Relaxed structures: Im-3m K(110) on Pm-3m AuZn(110)

2 cells of K(110) on 3 of AuZn(110), with [001] along [1-11]; the film is strained by +2.5% and +2.5% in the plane and −1.5% along its normal. The learned potential PET-MAD placed the film on the substrate, for up to three pairs of terminations. DFT then relaxed up to 6 Å on each side of the interface, with the rest of the substrate held and the rest of the film rigid, and the same atoms of each slab alone.

The interface (Au18K8Zn18), relaxed in r2SCAN+rVV10:
44
Lattice="3.1399 4.4404 0 -6.2797 4.4404 0 0 0 38.4" pbc="T T F"
Au -0.004 2.216 6.741
Zn -4.712 4.438 6.652
Zn -1.573 4.438 6.652
Zn 1.567 4.438 6.652
Au -3.144 6.657 6.741
Au -0.004 6.657 6.741
Zn -1.573 2.22 8.923
Zn 1.567 2.22 8.923
Zn -1.573 6.661 8.923
Au -3.14 4.438 8.958
Au 0 4.438 8.958
Au -3.14 8.879 8.958
Au -3.14 2.22 11.142
Au 0 2.22 11.142
Zn -4.71 4.44 11.142
Zn -1.57 4.44 11.142
Zn 1.57 4.44 11.142
Au -3.14 6.661 11.142
Zn -1.632 2.195 13.334
Zn -4.705 6.653 13.31
Zn -1.509 6.668 13.338
Au -0.02 4.412 13.406
Au -3.118 4.452 13.411
Au -3.137 8.873 13.356
Au -0.038 2.215 15.429
Au -3.098 6.65 15.442
Au 0.002 6.657 15.611
Zn -4.74 4.443 15.679
Zn -1.564 4.435 15.738
Zn 1.601 4.424 15.677
Zn 1.562 2.224 17.565
Zn -1.392 2.272 17.806
Zn -1.732 6.61 17.822
Au -3.208 4.358 17.927
Au 0.075 4.53 17.933
Au -6.276 4.438 18.039
K -3.09 2.224 20.647
K -4.651 6.65 20.595
K -6.18 4.398 24.433
K -1.469 4.398 24.453
K -2.976 2.129 28.203
K -4.546 6.57 28.203
K -6.115 4.348 31.891
K -1.405 4.348 31.891

The strained slab of Im-3m K(110) alone (K8), relaxed in r2SCAN+rVV10:
8
Lattice="3.1399 4.4404 0 -6.2797 4.4404 0 0 0 25.6" pbc="T T F"
K -2.803 2.028 7.28
K -4.377 6.462 7.303
K -6.148 4.382 10.988
K -1.445 4.382 10.976
K -2.974 2.123 14.633
K -4.544 6.563 14.633
K -6.112 4.342 18.32
K -1.403 4.342 18.32
